Relaxed crystal structures

Bi4SnTe7 (P3m1), relaxed in r2SCAN+rVV10:
{"group": "P3m1", "cell": {"a": 4.396, "c": 24.773}, "sites": [["Bi", "1a", 0, 0, 0], ["Te", "1c", "2/3", "1/3", 0.0704], ["Sn", "1b", "1/3", "2/3", 0.1642], ["Te", "1a", 0, 0, 0.2266], ["Te", "1c", "2/3", "1/3", 0.3455], ["Bi", "1b", "1/3", "2/3", 0.4143], ["Te", "1a", 0, 0, 0.4975], ["Bi", "1c", "2/3", "1/3", 0.5788], ["Te", "1b", "1/3", "2/3", 0.6482], ["Te", "1a", 0, 0, 0.7668], ["Bi", "1c", "2/3", "1/3", 0.8356], ["Te", "1b", "1/3", "2/3", 0.9191]]}

Bi4GeTe7 (P3m1), relaxed in r2SCAN+rVV10:
{"group": "P3m1", "cell": {"a": 4.348, "c": 24.644}, "sites": [["Bi", "1a", 0, 0, 0], ["Te", "1c", "2/3", "1/3", 0.0714], ["Ge", "1b", "1/3", "2/3", 0.1587], ["Te", "1a", 0, 0, 0.2133], ["Te", "1c", "2/3", "1/3", 0.3336], ["Bi", "1b", "1/3", "2/3", 0.4036], ["Te", "1a", 0, 0, 0.4881], ["Bi", "1c", "2/3", "1/3", 0.5707], ["Te", "1b", "1/3", "2/3", 0.6414], ["Te", "1a", 0, 0, 0.762], ["Bi", "1c", "2/3", "1/3", 0.8323], ["Te", "1b", "1/3", "2/3", 0.9171]]}

Mg7Bi4Te (R-3m), relaxed in r2SCAN+rVV10:
{"group": "R-3m", "cell": {"a": 4.577, "c": 54.312}, "sites": [["Te", "3a", 0, 0, 0], ["Mg", "3b", 0, 0, 0.5], ["Mg", "6c", 0, 0, 0.3635], ["Bi", "6c", 0, 0, 0.273], ["Mg", "6c", 0, 0, 0.0809], ["Mg", "6c", 0, 0, 0.2178], ["Bi", "6c", 0, 0, 0.1362]]}
